Relaxed structures: In0.75Ga0.25P/In0.625Al0.375As on InP(001)

Each layer is strained to the substrate's lattice, and an alloy is one quasirandom cell.

A superlattice of the two layers (Al7As24Ga5In36P24), relaxed in r2SCAN:
96
Lattice="8.3226 0 0 0 8.3226 0 0 0 34.848" pbc="T T T"
In 0.018 8.318 0.733
In 4.148 8.317 0.715
In 0.017 4.168 0.777
Ga 4.151 4.167 0.753
P 2.205 4.176 2.132
P 6.125 4.167 2.092
P 2.099 8.307 2.196
P 6.229 8.318 2.153
In 2.147 2.094 3.598
In 6.18 2.094 3.576
In 6.183 6.229 3.594
In 2.151 6.228 3.656
P 8.318 2.091 4.934
P 8.303 6.235 4.988
P 4.171 2.078 5.142
P 4.198 6.244 5.194
Ga 4.183 0.025 6.428
In 8.297 0.025 6.405
Ga 4.185 4.136 6.419
In 8.298 4.14 6.4
P 2.19 0.002 7.716
P 2.181 4.159 7.69
P 6.127 0.103 7.809
P 6.142 4.061 7.784
Ga 6.177 2.098 9.15
In 6.185 6.23 9.15
In 2.133 2.095 9.154
In 2.144 6.227 9.151
P 8.213 2.071 10.42
P 0.001 6.255 10.512
P 4.261 2.174 10.582
P 4.167 6.145 10.676
In 8.3 4.138 11.906
In 4.185 0.022 11.977
In 8.294 0.026 11.953
Ga 4.189 4.138 11.953
P 2.176 4.131 13.244
P 6.151 4.156 13.305
P 2.081 0.019 13.384
P 6.237 0.003 13.447
In 2.115 2.121 14.803
In 6.208 2.124 14.834
In 2.116 6.194 14.754
In 6.209 6.196 14.825
P 0.011 2.106 16.222
P 0.021 6.214 16.2
P 4.149 2.178 16.333
P 4.139 6.142 16.311
Al 4.145 4.165 17.642
In 0.018 8.315 17.637
In 0.018 4.166 17.697
In 4.144 8.317 17.685
As 2.205 4.163 19.133
As 6.12 4.166 19.078
As 2.068 8.32 19.246
As 6.255 8.318 19.192
In 6.205 2.119 20.686
In 6.205 6.203 20.695
In 2.121 2.118 20.754
In 2.121 6.204 20.758
As 8.295 2.192 22.234
As 8.296 6.131 22.238
As 4.195 2.08 22.351
As 4.194 6.243 22.355
Al 4.203 0.001 23.68
In 8.267 0.001 23.673
Al 4.2 4.161 23.674
Al 8.278 4.161 23.669
As 2.077 4.161 24.913
As 2.184 0.001 25.024
As 6.239 4.161 25.101
As 6.123 0 25.213
In 2.118 2.117 26.522
Al 6.209 2.112 26.519
In 2.118 6.206 26.523
Al 6.209 6.212 26.519
As 8.222 2.069 27.901
As 8.222 6.255 27.902
As 4.269 2.195 28.017
As 4.27 6.128 28.018
In 8.284 4.161 29.446
In 4.201 0.001 29.456
In 8.28 0.002 29.492
Al 4.204 4.161 29.476
As 2.174 4.16 30.851
As 6.15 4.159 30.947
As 2.097 0.002 30.987
As 6.222 0.003 31.084
In 2.119 2.128 32.499
In 2.119 6.195 32.493
In 6.211 2.128 32.576
In 6.211 6.195 32.566
As 0.027 2.104 34.049
As 0.024 6.22 34.037
As 4.142 6.131 34.138
As 4.139 2.192 34.15
